Relaxed surfaces of DyPaO4 (I41/a)

Miller indices refer to the conventional cell with roughly a = 12.0 Å, c = 10.7 Å. A slab's termination, or an adsorbate's site, needn't be the most stable one. Unless it was free, the lattice is the bulk crystal's, which may come from another functional.

A (211) slab (30 Dy, 120 O and 30 Pa atoms), relaxed in r2SCAN:
180
Lattice="10.0472 0 0 -1.4437 16.0448 0 0 0 30.8824" pbc="T T F"
O 4.112 15.465 7.754
O 3.022 1.626 8.205
Dy 4.905 13.273 8.358
O 6.531 2.997 8.576
O 5.607 11.184 8.562
O 0.074 4.179 8.734
Pa 2.232 15.695 8.705
O 3.614 5.4 8.988
O 2.811 13.473 8.97
Dy 7.027 0.718 9.087
O 7.104 6.313 9.127
Dy 0.91 1.994 9.272
O 6.345 14.608 9.251
Dy 4.336 3.133 9.434
O 0.174 15.822 9.439
O 0.83 7.618 9.474
Pa 7.921 4.267 9.56
O 4.226 8.759 9.635
O 4.991 0.952 9.829
O 8.716 2.09 9.767
Pa 1.434 5.507 9.898
Pa 5.021 6.716 10.026
O 7.89 10.081 9.966
O 2.203 3.441 10.209
O 1.441 11.251 10.216
Dy 8.63 7.936 10.345
Pa 5.815 10.424 10.445
O 5.726 4.631 10.496
O 4.919 12.722 10.455
O 9.309 5.709 10.621
Pa 2.106 9.135 10.619
O 8.645 13.847 10.819
O 2.89 6.968 10.924
O 2.156 15.012 10.891
O 6.402 8.152 10.993
Dy -0.762 11.533 11.063
Pa 2.789 12.789 11.145
O 7.196 0.196 11.231
O 0.752 1.41 11.382
O 0.071 9.346 11.368
O 3.622 10.66 11.429
Pa 6.514 14.112 11.4
O 4.375 2.714 11.686
O 7.058 11.938 11.694
Pa 0.001 15.327 11.672
O 7.815 3.82 11.753
O 1.414 5.123 12.039
Dy 5.027 0.471 12.081
O 0.783 13.122 12.062
Dy 8.645 1.71 12.183
O 5.079 6.333 12.281
O 4.283 14.252 12.366
Dy 2.175 2.91 12.516
O 8.509 7.51 12.538
O 7.931 15.567 12.594
Pa 5.685 4.105 12.723
O 2.208 8.753 12.738
O 2.836 0.635 12.787
Dy 9.349 5.355 12.924
O 5.789 9.873 12.879
O 6.43 1.994 13.205
Dy 2.851 6.554 13.228
O -0.719 11.228 13.257
O -0.036 3.179 13.383
Pa 6.498 7.849 13.376
O 2.832 12.345 13.405
O 3.672 4.42 13.565
Dy -0.007 8.975 13.673
O 6.498 13.678 13.69
O 7.11 5.571 13.79
Dy 3.617 10.181 13.865
O -0.065 14.739 13.952
O 0.714 6.791 14.104
Dy 7.148 11.372 14.068
O 4.424 8.014 14.278
Pa 0.701 12.555 14.345
O 3.659 15.967 14.336
O 8.614 1.189 14.54
O 7.84 9.204 14.47
Pa 4.301 13.791 14.59
O 1.408 10.532 14.729
O 2.096 2.444 14.788
Pa 7.903 15.065 14.82
O 5.009 11.744 14.861
O 5.785 3.715 15.035
Dy 2.9 0.263 15.059
O 8.589 12.945 15.205
O 9.259 4.939 15.269
O 2.142 13.992 15.313
Pa 6.429 1.462 15.381
Pa 0.039 2.724 15.501
O 2.882 6.239 15.569
O 5.812 15.292 15.614
O 6.482 7.285 15.678
O 0.682 0.471 15.847
Dy 3.568 3.923 15.824
O 0.015 8.486 16.021
O 4.371 1.742 16.094
Pa 7.168 5.166 16.063
O 3.616 9.699 16.154
O 7.9 2.997 16.343
Pa 0.722 6.439 16.292
O 7.231 11.027 16.413
O 1.365 4.264 16.546
Pa 4.322 7.675 16.538
O 0.599 12.217 16.605
Dy 7.923 8.858 16.815
O 4.31 13.44 16.779
O 5.089 5.491 16.931
Dy 1.407 10.049 17.017
O 7.961 14.659 17.092
O 8.573 6.553 17.193
Dy 5.03 11.255 17.209
O 1.351 15.81 17.318
O 6.504 1.007 17.499
O 2.192 7.885 17.478
Pa 8.573 12.382 17.506
O 5.742 9.003 17.626
O 0.037 2.192 17.678
Dy 2.173 13.676 17.655
O -0.766 10.358 18.003
Dy 5.722 14.875 17.958
O 3.631 3.551 18.096
O 2.816 11.478 18.144
Pa 0.783 0.081 18.16
O 7.14 4.664 18.288
O 6.562 12.721 18.344
Dy 4.292 1.276 18.366
O 0.741 5.979 18.516
O -0.056 13.898 18.602
Dy 7.87 2.476 18.7
Dy 1.441 3.715 18.802
O 4.24 7.109 18.821
O 3.61 15.108 18.843
O 8.699 0.366 19.129
O 2.092 1.472 19.196
Pa 5.022 4.904 19.211
O 8.013 8.293 19.189
O 5.715 2.776 19.5
Pa 8.557 6.119 19.482
O 1.401 9.571 19.454
O 4.952 10.884 19.514
O 9.318 3.989 19.651
Pa 2.235 7.442 19.738
Dy 5.786 8.697 19.82
O 8.669 12.079 19.89
O 2.867 5.219 19.991
O 2.134 13.262 19.959
O 6.426 6.383 20.064
Pa 2.918 11.095 20.263
O 5.762 14.521 20.261
O 0.104 7.509 20.427
Pa -0.792 9.807 20.437
O -0.702 15.599 20.387
Dy 6.441 12.294 20.538
O 4.264 0.745 20.673
O 3.583 8.98 20.666
O 7.181 10.15 20.917
Pa 0.002 13.515 20.857
Pa 3.59 14.724 20.985
O 7.799 2.095 21.116
O 1.477 3.234 21.054
O 0.798 11.472 21.247
Pa 7.15 15.963 21.323
Dy 2.132 1.053 21.449
O 4.85 4.409 21.444
O 4.193 12.612 21.408
Dy 5.557 2.192 21.61
O 8.726 5.622 21.631
Dy 9.487 3.468 21.795
O 7.966 13.918 21.756
O 2.213 6.757 21.912
O 1.409 14.83 21.894
O 6.393 0.007 22.149
Pa 2.792 4.535 22.177
O -0.064 1.188 22.307
O -0.584 9.046 22.321
Dy 0.118 6.957 22.525
O 3.446 2.56 22.678
O 0.912 4.766 23.128

A (101) slab (20 Dy, 80 O and 20 Pa atoms), relaxed in r2SCAN:
120
Lattice="10.0472 0 0 -2.8678 9.6292 0 0 0 32.142" pbc="T T F"
O 6.966 0.142 7.677
O 6.065 7.156 8.08
Pa 3.998 7.804 8.357
O 8.166 3.879 8.473
O 3.909 5.781 8.78
O -0.098 0.778 8.865
Dy 5.984 4.769 8.865
Pa 7.948 1.639 9.066
O 5.987 2.526 9.195
O -0.724 7.307 9.236
O 1.275 4.193 9.605
Pa 7.34 8.185 9.624
O 5.161 8.916 9.799
Pa -0.607 5.046 9.928
O 3.611 1.125 10.115
O 7.327 5.904 10.125
O 2.755 7.823 10.062
Dy 1.441 1.966 10.377
O -0.778 2.757 10.526
O 5.096 4.43 10.827
Dy 0.677 8.493 10.767
O -1.446 9.341 10.876
Dy 2.871 5.335 10.961
O 7.178 1.404 11.171
Pa 4.944 2.239 11.297
O 0.716 6.197 11.254
O 2.92 3.157 11.637
O 6.561 7.899 11.664
Dy 4.318 8.782 11.93
O 5.027 0.061 12.122
O -1.379 4.72 12.061
Dy 6.457 5.696 12.269
O 4.237 6.562 12.432
O 0.667 1.775 12.488
Pa 8.632 2.527 12.7
O 6.477 3.33 12.875
O 0.04 8.268 12.919
Dy -2.16 9.103 13.127
O 8.558 0.397 13.263
O 2.171 5.177 13.359
Dy -0.003 5.984 13.458
O 4.328 2.07 13.636
O 7.88 6.783 13.788
Dy 2.134 2.913 13.857
O 3.474 8.524 14.107
O -0.088 3.691 14.166
Pa 1.372 9.434 14.232
O 5.673 5.405 14.424
O 2.24 0.658 14.511
Pa 3.544 6.314 14.572
O 7.828 2.384 14.893
O 1.398 7.203 14.935
Pa 5.717 3.205 15.027
O 3.647 4.083 15.325
O 7.159 8.82 15.323
Dy 7.899 0.072 15.481
O 5.65 1.009 15.627
O -0.695 5.759 15.798
Pa 7.163 6.679 15.82
O 5 7.386 15.967
O 1.448 2.788 16.175
Pa -0.715 3.496 16.322
O 7.143 4.416 16.344
O 0.798 9.166 16.515
Dy 1.417 0.474 16.661
O 9.336 1.354 16.819
O 2.801 6.092 16.817
Pa 0.731 6.969 17.115
O 5.05 2.972 17.207
O -1.38 7.791 17.249
Pa 2.904 3.861 17.57
O 4.207 9.516 17.631
O 0.774 4.77 17.718
Pa 5.076 0.741 17.91
O 2.973 1.651 18.035
O 6.535 6.484 17.976
Dy 4.313 7.262 18.285
O 8.615 3.392 18.354
O 2.12 8.105 18.506
Dy 6.451 4.19 18.684
O 4.276 4.997 18.783
O 0.758 0.148 18.879
Dy 8.608 1.072 19.015
O 6.408 1.907 19.223
O -0.029 6.844 19.267
Pa -2.184 7.647 19.442
O 2.211 3.613 19.71
O 5.78 8.4 19.654
Dy -0.009 4.479 19.873
O 4.289 0.484 20.02
O 7.827 5.454 20.081
Dy 2.13 1.393 20.212
O -0.114 2.276 20.478
O 3.528 7.018 20.505
Pa 1.503 7.935 20.845
O 5.732 3.977 20.888
O -0.73 8.771 20.971
Dy 3.577 4.839 21.181
O 7.893 0.834 21.266
O 1.352 5.745 21.315
Dy 5.77 1.682 21.375
O 7.226 7.418 21.616
Dy 5.007 8.209 21.765
O -0.88 4.27 22.017
O 2.837 9.05 22.027
O 3.692 2.351 22.08
Pa 7.054 5.129 22.214
O 1.287 1.258 22.342
Pa 9.155 1.99 22.518
O 5.173 5.981 22.537
O 7.172 2.868 22.906
O 0.46 7.648 22.947
Pa -1.5 8.536 23.076
Dy 0.464 5.406 23.277
O 6.546 9.396 23.277
O 2.539 4.394 23.362
O -1.719 6.295 23.669
Pa 2.45 2.371 23.785
O 0.382 3.019 24.062
O 2.349 0.403 24.465

A (310) slab (30 Dy, 120 O and 30 Pa atoms), relaxed in r2SCAN:
180
Lattice="10.7357 0 0 -5.3679 18.9911 0 0 0 29.01" pbc="T T F"
O 6.559 1.683 7.804
O -1.469 17.38 7.803
Dy -0.071 15.524 7.901
O 3.88 1.829 7.999
O 3.824 5.355 8.021
O 1.24 17.186 7.977
Pa 5.32 0.034 8.093
Dy 5.194 3.616 8.168
O 1.44 14.108 8.418
O 1.407 3.701 9.684
Pa 2.807 5.8 9.749
O 1.32 7.558 9.735
O -1.012 15.532 9.728
O 1.401 0.063 9.765
O 6.604 3.676 9.801
O 1.441 11.375 9.797
O 4.155 11.384 9.817
Pa 2.644 13.121 9.812
O -4.019 15.535 9.759
O 3.984 0.018 9.861
O 6.546 0.009 9.854
Dy 7.824 1.772 9.92
Pa 2.606 1.942 9.866
O 4.01 7.571 9.884
O 3.742 15.11 9.892
Pa -2.647 17.092 9.888
Dy 2.654 17.167 9.856
O 3.909 18.939 9.862
O 4.004 3.68 9.957
Dy 2.729 9.446 10.002
O 9.435 2.015 11.488
O 1.389 13.467 11.512
Pa 5.361 15.157 11.493
Pa 10.636 0.058 11.558
O 1.338 1.888 11.646
O 4.099 5.602 11.64
O 1.49 5.746 11.582
O -1.245 9.416 11.639
O 6.548 13.222 11.625
O -4.11 17.188 11.629
O 3.926 1.898 11.733
Pa 5.467 3.826 11.732
Dy 0.093 3.889 11.724
O -1.16 5.829 11.669
Pa 0.125 7.616 11.669
O 1.377 9.419 11.695
O 6.642 9.551 11.696
Pa 5.28 11.338 11.743
Dy 0.072 11.377 11.671
O 4.011 13.242 11.663
O 1.387 17.001 11.652
O 4.065 17.032 11.69
O -1.452 17.143 11.696
O 6.64 1.893 11.78
O 6.703 5.673 11.827
Dy 5.305 7.585 11.776
O 4.033 9.541 11.757
O -1.329 13.222 11.787
Dy -0.116 15.172 11.805
Dy -0.032 18.954 11.826
O -4.083 15.181 13.349
Pa -2.669 9.475 13.39
Pa -2.651 13.313 13.399
O 3.965 18.944 13.41
O 1.277 0.104 13.467
Dy 8.1 1.936 13.547
O 1.408 3.739 13.528
O 9.369 3.862 13.491
Pa 8.118 5.689 13.484
O -1.361 7.638 13.496
O 1.296 7.565 13.514
O -1.379 11.305 13.53
O 1.279 11.448 13.533
O 6.75 11.396 13.519
Pa 2.654 1.906 13.638
O 4.111 3.759 13.617
O 6.727 3.817 13.625
Dy 2.691 5.711 13.577
O 4.091 7.555 13.645
O 6.794 7.616 13.61
Dy 2.686 9.473 13.621
O 4.058 11.428 13.562
Dy 2.669 13.293 13.593
O -1.435 15.161 13.584
O 4.071 15.214 13.554
O 1.397 15.272 13.642
Dy -2.702 17.128 13.577
Pa 2.641 17.052 13.565
O 3.968 0.106 13.708
O 1.296 18.823 13.698
O -1.284 13.188 15.302
O 6.756 13.462 15.312
Dy 0.015 0.001 15.417
O 9.362 1.866 15.448
Dy -0.002 3.821 15.389
O -1.407 5.739 15.365
O 6.625 5.677 15.4
Dy -0.007 7.583 15.433
O -1.427 9.535 15.393
O 6.693 9.477 15.385
Pa 0.03 11.388 15.372
Dy 0.018 15.157 15.433
Pa 5.411 15.233 15.445
O -4.081 17.013 15.368
O -1.249 17.124 15.426
O 1.405 1.846 15.477
O 6.669 1.897 15.491
O 4.063 1.989 15.481
O 1.388 5.728 15.496
O 4.045 5.656 15.514
Pa 5.301 7.604 15.526
O 4.051 9.432 15.52
O 1.276 9.555 15.482
Dy 5.32 11.358 15.463
O 1.407 13.19 15.543
O 3.981 17.071 15.456
Pa 5.353 3.819 15.62
O 4.087 13.341 15.6
Pa -0.033 18.972 15.611
O 1.399 17.104 15.661
O 4.013 0.072 17.223
Dy 8.115 5.709 17.234
O 6.717 7.62 17.183
O 6.78 11.401 17.23
Dy -2.651 13.331 17.184
Dy -2.568 17.113 17.205
O 9.409 0.052 17.347
Dy 2.612 1.917 17.339
Pa 8.139 1.956 17.267
O 6.778 3.743 17.314
O 9.387 3.753 17.253
O 1.307 3.875 17.315
Pa 2.559 5.678 17.341
O 3.844 7.464 17.341
Dy 2.591 9.405 17.286
Pa 7.953 9.468 17.278
O -1.243 11.396 17.277
O -1.232 15.142 17.314
O 3.987 15.253 17.32
O 6.872 0.072 17.385
O 3.929 3.878 17.371
O 1.194 7.548 17.428
O -1.415 7.692 17.37
O 1.346 11.406 17.364
O 1.426 15.097 17.381
O -4.07 15.284 17.358
O 3.985 11.279 17.522
Pa 2.784 13.236 17.452
Pa 2.69 17.127 17.517
O -4.073 18.818 17.498
Dy -0.045 3.847 19.008
O -1.326 5.723 19.126
O -1.32 9.613 19.053
Pa 0.078 11.352 19.144
Dy 5.595 11.522 19.09
O -1.3 13.276 19.149
O 4.143 13.346 19.148
Pa -0.037 15.193 19.122
O 4.31 17.175 19.118
Pa 0.04 0.173 19.199
O 1.243 1.919 19.213
O 9.265 1.91 19.193
O 6.815 9.617 19.209
O 1.283 13.231 19.245
O 6.874 13.285 19.156
Dy 5.398 15.118 19.154
O 1.364 5.736 19.275
Pa -0.123 7.494 19.261
O 1.277 9.593 19.326
O 1.335 16.75 19.251
O -1.672 16.753 19.282
O -4.124 18.177 20.592
Dy -2.51 9.678 20.842
Pa -2.637 13.26 20.917
O -1.14 7.939 20.989
O -1.196 11.464 21.011
O -3.924 15.099 21.033
Dy -2.613 16.761 21.109
O 6.861 11.61 21.206
O -1.215 14.905 21.207
